Relaxed surfaces of SnRhSb (F-43m)

Miller indices refer to the conventional cell with roughly a = 6.4 Å. A slab's termination, or an adsorbate's site, needn't be the most stable one. Unless it was free, the lattice is the bulk crystal's, which may come from another functional.

A (111) slab (2 Rh, 2 Sb and 2 Sn atoms), relaxed in RPBE with the first 4 atoms held:
6
Lattice="4.5946 0 0 -2.2973 3.979 0 0 0 19.9672" pbc="T T F"
Rh 2.297 1.326 8.108
Sb 0 0 9.046
Sn 2.297 1.326 10.921
Rh 0 0 11.859
Sn 0 2.653 7.159
Sb 0 2.653 12.769

A (111) slab (2 Rh, 2 Sb and 2 Sn atoms), relaxed in RPBE with the first 3 atoms held:
6
Lattice="4.5946 0 0 -2.2973 3.979 0 0 0 19.9672" pbc="T T F"
Sn 0 2.653 5.909
Rh 2.297 1.326 6.858
Sb 0 0 7.796
Sn 2.297 1.326 9.678
Rh 0 0 10.456
Sb 0 2.653 11.457

A (111) slab (2 Rh, 2 Sb and 2 Sn atoms), relaxed in RPBE with the first 3 atoms held:
6
Lattice="4.5946 0 0 -2.2973 3.979 0 0 0 19.9672" pbc="T T F"
Sb 0 2.653 5.948
Rh 0 0 6.858
Sn 2.297 1.326 7.796
Sb 0 0 9.671
Rh 2.297 1.326 10.464
Sn 0 2.653 11.506

A (111) slab with O added as an adsorbate (1 O, 6 Rh, 6 Sb and 6 Sn atoms), relaxed in RPBE with the first 9 atoms held:
19
Lattice="0 7.9581 0 -6.8919 3.979 0 0 0 19.9672" pbc="T T F"
Sb -4.595 2.653 5.948
Sb 0 2.653 5.948
Sb -2.297 6.632 5.948
Rh 0 0 6.858
Rh -2.297 3.979 6.858
Rh -4.595 7.958 6.858
Sn -2.297 1.326 7.796
Sn -4.595 5.305 7.796
Sn 0 5.305 7.796
Sb -6.89 3.98 9.597
Sb -2.312 3.943 9.734
Sb -4.633 7.963 9.734
Rh -4.582 5.313 10.425
Rh -0.026 5.395 10.446
Rh -2.233 9.217 10.446
Sn -2.262 6.652 11.498
Sn -0.003 2.339 11.859
Sn -4.868 10.765 11.859
O -5.493 4.787 12.43

A (111) slab with O added as an adsorbate (1 O, 6 Rh, 6 Sb and 6 Sn atoms), relaxed in RPBE with the first 9 atoms held:
19
Lattice="0 7.9581 0 -6.8919 3.979 0 0 0 19.9672" pbc="T T F"
Sb -4.595 2.653 5.948
Sb 0 2.653 5.948
Sb -2.297 6.632 5.948
Rh 0 0 6.858
Rh -2.297 3.979 6.858
Rh -4.595 7.958 6.858
Sn -2.297 1.326 7.796
Sn -4.595 5.305 7.796
Sn 0 5.305 7.796
Sb -2.354 4.012 9.603
Sb -6.882 3.973 9.675
Sb -4.585 7.952 9.675
Rh -2.279 1.346 10.469
Rh -4.518 5.261 10.491
Rh -0.008 5.28 10.469
Sn -2.238 6.671 11.554
Sn -4.599 10.54 11.554
Sn -0.309 2.831 11.789
O -5.51 5.834 12.222

A (111) slab with O added as an adsorbate (1 O, 6 Rh, 6 Sb and 6 Sn atoms), relaxed in RPBE with the first 9 atoms held:
19
Lattice="0 7.9581 0 -6.8919 3.979 0 0 0 19.9672" pbc="T T F"
Sn -4.595 2.653 5.909
Sn 0 2.653 5.909
Sn -2.297 6.632 5.909
Rh -2.297 1.326 6.858
Rh -4.595 5.305 6.858
Rh 0 5.305 6.858
Sb 0 0 7.796
Sb -2.297 3.979 7.796
Sb -4.595 7.958 7.796
Sn 0 5.335 9.593
Sn -2.25 1.345 9.696
Sn -4.642 5.324 9.696
Rh -2.257 3.99 10.481
Rh 0 7.874 10.462
Rh -4.635 7.969 10.481
Sb -4.525 2.639 11.429
Sb -2.367 6.618 11.429
Sb 0 3.226 11.916
O 0 1.274 12.062

A (111) slab with O added as an adsorbate (1 O, 6 Rh, 6 Sb and 6 Sn atoms), relaxed in RPBE with the first 9 atoms held:
19
Lattice="0 7.9581 0 -6.8919 3.979 0 0 0 19.9672" pbc="T T F"
Sb -4.595 2.653 5.948
Sb 0 2.653 5.948
Sb -2.297 6.632 5.948
Rh 0 0 6.858
Rh -2.297 3.979 6.858
Rh -4.595 7.958 6.858
Sn -2.297 1.326 7.796
Sn -4.595 5.305 7.796
Sn 0 5.305 7.796
Sb -2.251 3.952 9.732
Sb -0.046 7.931 9.732
Sb -4.595 8.011 9.732
Rh -4.595 5.305 10.314
Rh -2.297 1.326 10.496
Rh 0 5.305 10.496
Sn -4.595 2.918 11.782
Sn -6.662 6.499 11.782
Sn -2.527 6.499 11.782
O -4.595 5.305 12.478

A (111) slab (6 Rh, 6 Sb and 6 Sn atoms), relaxed in RPBE with the first 9 atoms held:
18
Lattice="0 7.9581 0 -6.8919 3.979 0 0 0 19.9672" pbc="T T F"
Sb -4.595 2.653 5.948
Sb 0 2.653 5.948
Sb -2.297 6.632 5.948
Rh 0 0 6.858
Rh -2.297 3.979 6.858
Rh -4.595 7.958 6.858
Sn -2.297 1.326 7.796
Sn -4.595 5.305 7.796
Sn 0 5.305 7.796
Sb -0.001 0.001 9.672
Sb -2.3 3.98 9.674
Sb -4.596 7.958 9.672
Rh -2.299 1.327 10.451
Rh -4.6 5.308 10.451
Rh -0.002 5.307 10.451
Sn 0 2.652 11.529
Sn -2.297 6.633 11.53
Sn -4.596 10.61 11.53

A (111) slab with CO added as an adsorbate (1 C, 1 O, 6 Rh, 6 Sb and 6 Sn atoms), relaxed in RPBE with the first 9 atoms held:
20
Lattice="0 7.9581 0 -6.8919 3.979 0 0 0 19.9672" pbc="T T F"
Sn -4.595 2.653 5.909
Sn 0 2.653 5.909
Sn -2.297 6.632 5.909
Rh -2.297 1.326 6.858
Rh -4.595 5.305 6.858
Rh 0 5.305 6.858
Sb 0 0 7.796
Sb -2.297 3.979 7.796
Sb -4.595 7.958 7.796
Sn -2.244 1.296 9.657
Sn -4.648 5.275 9.657
Sn 0 5.367 9.657
Rh -2.297 3.979 10.418
Rh -4.595 7.958 10.418
Rh 0 0 10.735
Sb -4.428 2.557 11.478
Sb 0 2.845 11.478
Sb -2.464 6.536 11.478
C 0 0.001 12.622
O 0 0.001 13.787

A (111) slab with CO added as an adsorbate (1 C, 1 O, 6 Rh, 6 Sb and 6 Sn atoms), relaxed in RPBE with the first 9 atoms held:
20
Lattice="0 7.9581 0 -6.8919 3.979 0 0 0 19.9672" pbc="T T F"
Sb -4.595 2.653 5.948
Sb 0 2.653 5.948
Sb -2.297 6.632 5.948
Rh 0 0 6.858
Rh -2.297 3.979 6.858
Rh -4.595 7.958 6.858
Sn -2.297 1.326 7.796
Sn -4.595 5.305 7.796
Sn 0 5.305 7.796
Sb -6.835 4.012 9.667
Sb -2.354 4.012 9.667
Sb -4.595 7.893 9.667
Rh -2.297 1.326 10.413
Rh 0 5.306 10.413
Rh -4.595 5.306 10.775
Sn -0.186 2.76 11.595
Sn -2.113 6.738 11.595
Sn -4.595 10.398 11.594
C -4.597 5.307 12.653
O -4.597 5.307 13.823
